Relaxed surfaces of PtGe6In14S28 (P-1)

Miller indices refer to the conventional cell with roughly a = 10.1 Å, b = 11.4 Å, c = 12.2 Å, alpha = 95.4°, beta = 114.4°, gamma = 113.6°. A slab's termination, or an adsorbate's site, needn't be the most stable one. Unless it was free, the lattice is the bulk crystal's, which may come from another functional.

A (001) slab (6 Ge, 14 In, 1 Pt and 28 S atoms), relaxed in r2SCAN with the first 19 atoms held:
49
Lattice="10.3301 0 0 -4.1794 10.3724 0 0 0 24.5196" pbc="T T F"
S 7.377 2.268 10.407
Ge -1.458 5.148 10.548
S -0.489 7.36 10.762
In -1.976 9.485 10.841
In 9.212 0.662 10.953
S 1.156 1.584 11.607
S 4.347 0.353 11.976
S 3.059 6.666 11.975
Ge 5.62 3.198 12.317
In 2.011 8.971 12.435
In 5.28 7.675 12.619
S 6.547 5.413 12.651
S 4.19 10.035 13.136
S -0.037 4.739 13.238
S -2.689 8.709 13.255
Ge 2.668 1.246 13.669
In -1.048 6.976 13.873
S 3.574 3.491 13.991
In 2.159 5.692 14.095
S 5.647 2.607 7.237
S 3.314 6.586 8.009
S -0.454 1.562 8.084
In 7.975 3.066 8.052
Ge 4.199 8.796 8.224
S 7.459 5.501 8.442
In 5.045 4.798 8.533
S 2.802 0.386 8.652
S 0.481 4.887 8.95
In 1.568 2.599 9.322
In 5.066 1.203 9.406
Pt 1.396 6.966 9.359
S 2.234 9.188 9.634
S 5.793 8.716 10.18
S 3.984 3.494 10.341
S 7.299 2.758 14.527
S 1.092 8.147 14.707
S 4.405 6.933 15.237
In 6.196 5.009 15.291
In -0.735 3.857 15.496
Ge 5.504 10.001 15.505
S 0.331 1.666 15.813
S -1.968 6.013 16.092
S 3.787 0.714 16.282
In 6.093 1.559 16.321
In 3.151 3.096 16.512
S 1.494 4.886 16.597
Ge 2.695 7.854 16.69
S 3.564 10.127 16.899
S 5.415 3.781 17.427

A (001) slab (6 Ge, 14 In, 1 Pt and 28 S atoms), relaxed in r2SCAN with the first 19 atoms held:
49
Lattice="10.3301 0 0 -4.1794 10.3724 0 0 0 24.8094" pbc="T T F"
In 8.119 3.051 10.84
In 4.798 4.601 10.953
S 3.311 6.726 11.031
Ge 4.28 8.938 11.245
S -0.376 1.445 11.386
S 2.855 0.243 11.644
S 7.291 5.399 11.587
S 0.569 4.882 12.069
In 1.814 2.602 12.323
Pt 1.411 7.043 12.405
In 5.188 1.112 12.487
S 2.253 9.204 12.74
S 4.147 3.471 13.165
S 5.861 8.686 13.222
S 7.377 2.268 13.423
Ge -1.458 5.148 13.564
S -0.489 7.36 13.778
In -1.976 9.485 13.857
In 9.212 0.662 13.969
S 1.676 6.338 7.277
S 3.413 0.118 7.875
Ge 4.329 2.319 8.183
In 0.847 8.634 8.266
In 3.782 7.125 8.404
S 5.474 5.375 8.476
S 3.137 9.471 8.485
S -1.436 4.107 8.618
In 0.733 5.105 9.33
In 7.738 6.413 9.297
Ge 1.424 0.287 9.437
S 6.511 8.604 9.356
S 2.666 3.363 9.781
S -0.35 7.368 10.008
S 5.82 2.114 10.17
S 1.181 1.599 14.639
S 3.172 6.718 14.801
S 4.336 0.351 15.028
Ge 5.578 3.426 15.373
S 6.642 5.482 15.454
In 5.414 7.672 15.513
In 2.089 8.981 15.479
S 4.259 9.979 16.191
S -0.314 4.614 16.325
S -2.652 8.711 16.334
In -0.96 6.961 16.405
In 1.975 5.452 16.544
Ge 2.673 1.395 16.627
S 3.589 3.595 16.935
S 1.146 7.748 17.532

A (100) slab (12 Ge, 28 In, 2 Pt and 56 S atoms), relaxed in r2SCAN with the first 54 atoms held:
98
Lattice="11.1828 0 0 -1.317 11.9608 0 0 0 32.5268" pbc="T T F"
Ge 6.691 4.831 12.019
S 5.04 9.068 12.038
In 4.473 11.503 11.981
S 8.41 0.06 12.134
In 7.569 9.526 12.157
S 1.902 11.181 12.363
S 5.575 2.006 12.842
S 0.408 1.362 13.018
In -0.205 3.832 13.028
In 3.004 1.879 13.147
Ge 0.865 8.862 13.151
S -0.653 6.573 13.381
S 2.283 4.439 13.477
S 5.867 5.927 14.161
S 8.803 3.794 14.257
Ge 7.284 1.504 14.487
In 5.145 8.488 14.491
In 8.354 6.534 14.61
S 7.742 9.005 14.62
S 2.574 8.36 14.796
S 4.93 11.146 15.275
In 0.58 0.84 15.481
S -0.261 10.306 15.504
S 3.11 1.298 15.6
Ge 1.459 5.535 15.619
In 2.36 10.824 15.657
S 0.455 3.377 16.485
S 9.447 0.747 16.626
S 6.48 2.82 16.625
In 5.676 5.255 16.763
In 9.057 3.458 16.871
Ge 6.673 10.638 16.908
S 8.359 5.954 17.082
S 5.222 7.834 17.062
S 3.149 4.91 17.242
S 0.549 7.358 17.915
Pt 2.144 2.924 18.044
In -0.03 9.843 17.962
In 3.002 7.965 18.125
S 2.423 10.451 18.172
S 1.14 0.938 18.846
S 8.932 9.975 19.025
S 5.796 11.854 19.006
In 6.414 2.39 19.217
Ge 7.481 7.17 19.18
In 9.796 0.592 19.324
S 8.991 3.028 19.462
S 6.025 5.1 19.461
S 3.834 2.471 19.603
In 0.612 6.985 20.43
Ge 2.83 0.312 20.468
S 1.179 4.55 20.487
In 3.709 5.008 20.606
S 3.233 7.502 20.583
Ge 5.23 10.091 7.617
S 10.068 0.112 8.117
S 4.139 7.987 8.103
S -0.464 7.602 8.272
S 1.036 10.85 8.622
In 9.62 9.859 8.689
S 6.946 9.148 8.861
In 1.842 8.567 8.974
S 4.553 11.904 9.438
S 7.642 3.111 9.558
Pt 5.842 7.253 9.575
In 8.341 0.729 9.701
In 5.359 2.52 10.036
S 4.841 5.266 10.328
S 2.948 2.374 10.483
S -0.048 4.435 10.536
In 10.301 6.87 10.74
Ge 0.288 11.837 10.652
In 2.404 4.994 10.999
S 7.633 6.863 11.061
S 1.797 7.534 11.238
S 9.907 9.572 11.208
S 9.296 6.568 21.031
S 0.334 9.446 21.242
S 6.48 8.946 21.311
In 5.894 11.574 21.649
In 9.004 9.637 21.663
S 6.577 2.292 21.79
S 9.666 0.127 21.902
Ge 8.516 4.235 22.071
Ge 2.485 8.945 22.645
S 2.021 1.254 22.653
In 1.29 3.658 22.772
In 4.473 1.676 22.882
S 3.724 4.383 23.175
S 4.117 11.418 23.385
In 6.545 7.727 23.466
In 9.824 6.578 23.671
S 1.238 7.121 23.654
S 7.382 5.443 23.863
S 10.403 4.125 23.981
S 8.796 8.79 24.146
S 4.325 8 24.496
Ge 3.052 6.122 24.94

A (011) slab (12 Ge, 28 In, 2 Pt and 56 S atoms), relaxed in r2SCAN with the first 48 atoms held:
98
Lattice="10.3301 0 0 0.5602 17.2914 0 0 0 28.7215" pbc="T T F"
In 8.354 0.197 11.394
In 1.008 2.617 11.528
In 6.962 7.697 11.491
In 10.021 10.155 11.568
In 2.72 12.498 11.66
In 5.841 14.969 11.7
In 3.693 8.836 12.135
In 6.813 11.308 12.175
In 7.965 3.897 12.307
In 9.843 13.651 12.267
In 2.571 16.108 12.344
In 5.033 1.356 12.429
In 0.618 6.317 12.44
S 8.201 15.4 12.834
S 3.198 2.962 12.976
S 0.168 0.487 13.051
S 5.914 9.243 13.261
S 3.112 6.563 13.431
S 9.01 11.54 13.436
S 7.306 1.687 13.509
S 10.297 4.072 13.505
S 6.72 5.859 13.497
S 2.426 10.648 13.489
S 1.639 14.069 13.536
S 4.75 16.523 13.549
S 5.399 12.989 13.6
S 9.462 7.953 13.799
Ge 4.693 5.158 14.844
Ge 8.819 0.163 14.937
Ge 1.441 2.533 15.056
Pt 7.562 7.367 15.081
Ge 3.353 12.2 15.105
Ge 6.305 14.571 15.225
Ge 10.431 9.576 15.318
S 5.662 6.78 16.362
S 3.155 0.664 16.626
S 9.724 1.745 16.561
S 0.604 15.501 16.613
S 6.114 3.193 16.726
S 2.367 4.085 16.672
S 1.681 8.17 16.731
S 8.404 8.874 16.665
S 4.826 10.661 16.657
S 7.817 13.046 16.653
S 9.21 5.491 16.9
S 4.625 14.246 17.111
S 1.596 11.771 17.186
S 7.483 16.624 17.327
S 0.783 15.245 7.119
S 3.547 17.056 7.425
Ge 9.165 15.201 8.067
Ge 3.963 1.223 8.735
Pt 1.73 16.549 8.775
Ge 6.375 11.262 8.941
Ge 3.216 8.815 9.048
S 4.218 10.743 10.139
S 10.282 15.778 10.113
S 4.72 7.286 10.194
S 7.898 9.685 10.152
S 2.211 0.623 10.39
S 9.052 2.434 10.43
S 1.631 4.901 10.396
S 0.538 12.218 10.409
S 7.09 12.995 10.355
S 6.422 17.205 10.452
S 3.643 14.5 10.563
S 5.796 3.591 10.91
S 8.783 6.127 10.919
S 1.437 8.479 10.854
In 3.854 4.986 11.4
In 2.805 15.908 17.587
In 5.315 1.094 17.812
In 8.348 3.371 17.841
In 1.148 5.957 17.765
In 4.319 8.456 17.918
In 10.064 13.294 17.904
In 7.181 10.759 18.114
In 2.027 2.13 18.487
In 9.872 16.935 18.535
In 8.115 7.07 18.593
In 3.838 11.941 18.551
In 6.935 14.397 18.616
In 5.075 4.414 18.708
In 0.91 9.66 18.735
S 3.385 6.187 19.288
S 9.367 11.144 19.395
S 6.396 8.666 19.456
S 1.868 17.215 19.598
S 8.103 1.69 19.751
S 4.247 2.286 19.779
S 3.115 9.843 19.843
S 9.195 14.777 19.793
S 0.587 3.865 19.949
S 10.415 7.371 19.883
S 5.916 12.472 19.872
S 7.237 5.018 19.955
Ge 1.584 5.819 20.999
Ge 8.797 3.438 21.152
